Relaxed surfaces of Pt2Si (P-62m)

Miller indices refer to the conventional cell with roughly a = 6.5 Å, c = 3.6 Å. A slab's termination, or an adsorbate's site, needn't be the most stable one. Unless it was free, the lattice is the bulk crystal's, which may come from another functional.

A (11-21) slab (30 Pt and 15 Si atoms), relaxed in r2SCAN with the first 13 atoms held:
45
Lattice="7.4123 0 0 -1.0633 7.3356 0 0 0 25.068" pbc="T T F"
Pt 4.304 4.973 10.6
Si 2.643 3.054 10.726
Si 6.349 1.626 11.931
Si 0.699 6.517 11.931
Pt 6.56 4.313 12.217
Pt 3.327 7.111 12.217
Pt 1.565 1.808 12.565
Pt 4.304 2.608 12.597
Pt 1.963 4.634 12.597
Pt 6.066 7.009 13.01
Si 4.405 5.089 13.137
Si 3.524 1.217 14.342
Si 0.699 3.662 14.342
Si 4.778 2.629 7.426
Si 1.917 5.106 7.426
Pt 3.113 0.136 7.471
Pt -0.312 3.1 7.471
Pt 4.369 5.048 7.614
Pt 5.896 0.54 7.74
Pt -0.312 5.913 7.74
Si 0.877 1.014 8.106
Pt 2.52 2.912 8.126
Si 6.314 4.467 9.419
Si 3.515 6.889 9.419
Pt 4.774 2.194 9.872
Pt 1.486 5.039 9.872
Pt 2.513 0.566 10.193
Pt 0.2 2.568 10.193
Pt 6.145 7.1 10.168
Pt 6.146 1.776 14.595
Pt 0.876 6.337 14.595
Pt 3.297 3.809 14.923
Pt 6.033 4.576 15.026
Pt 3.663 6.627 15.026
Pt 1.478 1.708 15.38
Si 6.185 7.146 15.579
Pt 3.976 1.299 16.863
Pt 0.716 4.121 16.863
Si 5.635 3.561 17.18
Si 2.716 6.088 17.18
Pt 6.809 1.528 17.429
Pt 5.206 6.015 17.381
Pt 0.536 6.958 17.429
Pt 3.364 3.887 17.742
Si 1.789 2.067 17.784

A (20-21) slab (60 Pt and 30 Si atoms), relaxed in r2SCAN with the first 28 atoms held:
90
Lattice="9.7016 0 0 -4.317 12.2022 0 0 0 25.2926" pbc="T T F"
Si 0.534 3.621 10.801
Si -1.625 9.722 10.801
Pt 7.554 3.982 10.957
Pt 5.396 10.083 10.957
Pt 4.788 3.59 11.539
Pt 2.63 9.691 11.539
Pt 2.392 2.156 12.121
Pt 0.233 8.257 12.121
Si 0.534 0.189 12.277
Si -1.625 6.29 12.277
Pt -0.432 2.331 12.53
Pt -2.591 8.432 12.53
Pt 7.554 0.054 12.646
Si 6.731 2.381 12.646
Pt 5.396 6.155 12.646
Si 4.572 8.482 12.646
Pt 4.788 0.746 12.762
Pt 2.63 6.847 12.762
Si 3.226 4.574 13.015
Si 1.068 10.675 13.015
Pt 0.545 4.935 13.171
Pt -1.614 11.036 13.171
Pt 7.481 4.543 13.754
Pt 5.322 10.644 13.754
Pt 5.084 3.108 14.336
Pt 2.925 9.209 14.336
Si 3.226 1.141 14.492
Si 1.068 7.242 14.492
Pt 2.224 12.086 7.73
Pt 9.029 1.832 7.776
Si 6.728 2.22 7.976
Pt 0.223 4.241 8.048
Pt 3.612 0.285 8.144
Si 2.657 4.436 8.122
Pt 4.494 5.96 8.116
Si -0.804 6.314 8.114
Si 0.52 10.487 8.103
Pt 4.639 10.968 8.096
Si 1.129 0.216 8.228
Pt 1.661 6.606 8.193
Pt 7.09 4.531 8.258
Si 5.059 8.671 8.411
Pt 2.545 9.138 8.635
Pt -2.532 10.018 8.572
Pt 4.601 3.063 8.723
Pt 6.908 7.227 9.03
Pt -0.255 8.541 9.12
Pt 1.858 2.392 9.232
Si 2.99 11.337 9.878
Si 5.665 5.35 10.1
Pt 9.1 0.668 10.234
Pt 6.403 1.4 10.307
Si 3.957 1.404 10.365
Si 1.798 7.529 10.386
Pt 4.293 7.504 10.397
Pt -0.186 5.926 10.525
Pt 2.495 5.04 10.63
Pt 0.39 11.173 10.604
Pt -2.246 12.039 10.56
Pt 0.752 1.021 14.701
Pt -1.354 7.097 14.667
Pt 0.101 9.453 14.749
Pt 2.333 3.372 14.771
Si -0.213 3.422 14.895
Pt 5.4 7.872 14.883
Si -2.366 9.442 14.94
Pt 7.625 1.829 14.993
Pt 1.676 11.756 15.063
Si 5.722 5.319 15.314
Si 4.038 11.691 15.436
Pt -1.359 11.576 16.037
Pt 0.705 5.464 16.2
Pt 3.583 5.959 16.37
Pt 7.777 4.343 16.549
Pt 5.826 10.239 16.647
Pt 1.628 8.013 16.699
Si 4.127 8.285 16.921
Pt 5.042 3.63 17.031
Pt 0.364 2.763 17.111
Si 0.62 10.367 17.064
Si 1.074 0.386 17.219
Si 2.478 4.05 17.21
Si -1.141 6.548 17.201
Pt 6.173 6.718 17.232
Pt -1.365 8.853 17.156
Pt 2.996 10.323 17.183
Pt 2.977 1.8 17.335
Si 6.947 2.255 17.374
Pt 5.299 0.584 17.487
Pt 8.45 0.476 17.618

A (21-31) slab (36 Pt and 18 Si atoms), relaxed in r2SCAN with the first 23 atoms held:
54
Lattice="7.4123 0 0 0.6986 9.6764 0 0 0 25.0168" pbc="T T F"
Si 7.23 8.39 10.501
Pt 7.129 5.853 10.597
Si 4.587 2.368 10.806
Pt 4.39 5.071 10.765
Pt 7.215 3.015 10.934
Pt 3.037 0.305 11.631
Pt 2.542 3.113 11.728
Pt 5.852 0.71 11.92
Si 3.524 7.308 12.024
Si 0.881 1.286 12.329
Pt 1.479 8.425 12.424
Si 6.349 4.94 12.633
Pt 6.152 7.643 12.593
Pt 1.565 5.587 12.762
Pt 4.798 2.877 13.459
Pt 4.304 5.686 13.556
Pt 7.614 3.282 13.747
Si 4.587 0.204 13.851
Si 2.643 3.858 14.156
Pt 2.542 1.32 14.252
Pt 7.215 0.538 14.42
Si 0.699 7.512 14.461
Pt 3.327 8.159 14.589
Si 1.935 6.672 7.522
Pt 4.263 7.245 7.6
Pt 2.051 9.07 7.718
Pt 7.146 7.177 8.135
Pt 7.706 4.284 8.206
Pt 3.077 4.717 8.225
Si 7.529 1.921 8.278
Si 4.279 9.607 8.288
Pt 5.915 0.128 8.426
Pt 2.542 2.008 8.446
Si 5.517 5.372 8.541
Pt 5.236 2.89 8.673
Pt 2.088 7.133 9.999
Pt 0.722 0.454 10.082
Pt 4.855 8.008 10.1
Si 1.768 4.676 10.156
Pt 6.576 5.455 15.279
Pt 6.065 8.251 15.33
Pt 2.03 5.91 15.677
Si 6.352 2.99 15.787
Pt 4.254 4.108 16.067
Pt 4.615 1.26 16.165
Si 4.332 6.502 16.235
Pt 1.604 3.226 16.326
Si 2.046 0.77 16.59
Pt 1.284 8.419 16.684
Pt 7.211 1.333 17.195
Si 0.534 5.111 17.309
Pt 4.108 8.638 17.357
Si 6.471 9.173 17.596
Pt 6.273 6.758 17.715

A (10-11) slab (24 Pt and 12 Si atoms), relaxed in r2SCAN with the first 14 atoms held:
36
Lattice="6.4717 0 0 3.2358 6.6687 0 0 0 26.0088" pbc="T T F"
Pt 0.894 0.657 10.986
Si 3.236 0.388 11.16
Pt 2.469 2.938 11.666
Si 6.472 2.938 11.666
Si 3.236 5.487 12.172
Pt 7.365 5.218 12.346
Pt 5.237 1.141 12.824
Pt 4.684 3.917 13.184
Pt 2.001 0.024 13.544
Pt 7.365 2.616 14.023
Si 3.236 2.347 14.197
Pt 2.469 4.896 14.703
Si 6.472 4.896 14.703
Si 6.472 0.777 15.209
Pt 7.959 6.486 7.37
Pt 5.41 2.562 7.576
Pt 4.11 5.102 7.934
Si 6.443 4.842 7.984
Si 3.273 2.985 8.462
Pt 2.509 0.679 8.65
Si 6.572 0.691 8.58
Pt 7.549 3.143 9.207
Pt 8.753 5.549 9.948
Pt 4.667 1.924 10.163
Pt 5.519 4.779 10.367
Pt 4.062 0.545 15.426
Pt 5.333 3.072 15.853
Pt 4.67 5.844 16.197
Pt 1.641 1.851 16.97
Pt 7.495 4.625 17.087
Pt 5.717 0.326 17.718
Si 3.245 4.643 17.699
Si 3.268 0.228 17.848
Si 6.303 2.78 18.168
Pt 3.992 2.51 18.291
Pt 5.363 4.978 18.734
